Relaxed surfaces of MgB2C6 (P21/c)

Miller indices refer to the conventional cell with roughly a = 10.3 Å, b = 4.5 Å, c = 8.0 Å, beta = 109.9°. A slab's termination, or an adsorbate's site, needn't be the most stable one. Unless it was free, the lattice is the bulk crystal's, which may come from another functional.

A (001) slab (16 B, 48 C and 8 Mg atoms), relaxed in r2SCAN:
72
Lattice="4.4437 0 0 0 10.365 0 0 0 29.1324" pbc="T T F"
Mg 4.411 2.397 7.326
C 3.484 1.038 8.774
C 3.583 8.717 8.85
B 2.788 10.028 8.758
B 2.748 2.401 8.93
C 3.495 3.779 8.927
C 2.811 5.061 8.938
C 0.61 6.296 8.942
C 3.574 6.281 8.942
C 1.348 7.516 8.894
C 2.833 7.506 8.9
C 0.583 8.739 8.905
B 0.53 0.98 9.039
C 1.361 5.074 9.002
C 1.278 9.995 8.962
B 0.566 3.753 9.099
C 1.262 2.368 9.208
Mg 2.214 0.764 10.747
Mg 2.229 3.787 10.898
B 3.879 0.844 12.539
C 3.169 2.219 12.464
B 3.91 3.583 12.636
C 3.084 9.891 12.635
C 0.945 0.817 12.712
B 1.689 2.188 12.748
C 3.166 4.954 12.685
C 3.855 6.232 12.705
C 1.613 7.465 12.729
C 3.092 7.454 12.725
C 0.871 8.683 12.69
C 3.836 8.672 12.686
C 1.634 9.905 12.705
C 0.862 6.245 12.777
C 0.947 3.552 12.924
B 1.656 4.927 12.86
Mg 0.019 2.005 14.491
Mg 4.424 4.979 14.641
C 3.497 3.431 16.208
B 2.788 2.057 16.272
C 3.582 0.738 16.355
C 0.589 0.751 16.428
C 1.278 2.03 16.447
B 2.755 4.795 16.384
C 3.498 6.166 16.42
C 2.81 7.444 16.427
C 0.608 8.677 16.446
C 3.573 8.665 16.443
C 1.351 9.895 16.407
C 2.83 9.883 16.403
B 0.534 3.401 16.496
C 1.359 7.457 16.497
B 0.565 6.139 16.593
C 1.274 4.765 16.668
Mg 2.214 3.197 18.234
Mg 2.229 6.219 18.386
C 3.181 4.615 19.924
B 3.878 3.231 20.033
C 3.083 1.91 20.13
B 3.914 6.003 20.093
C 0.87 0.702 20.19
C 3.834 0.687 20.191
C 1.633 1.922 20.194
C 0.949 3.205 20.205
B 1.696 4.583 20.202
C 3.166 7.354 20.17
C 3.861 8.61 20.227
C 1.611 9.843 20.233
C 3.096 9.832 20.238
C 0.86 8.631 20.282
C 0.96 5.946 20.359
B 1.656 7.32 20.374
Mg 0.033 4.587 21.807
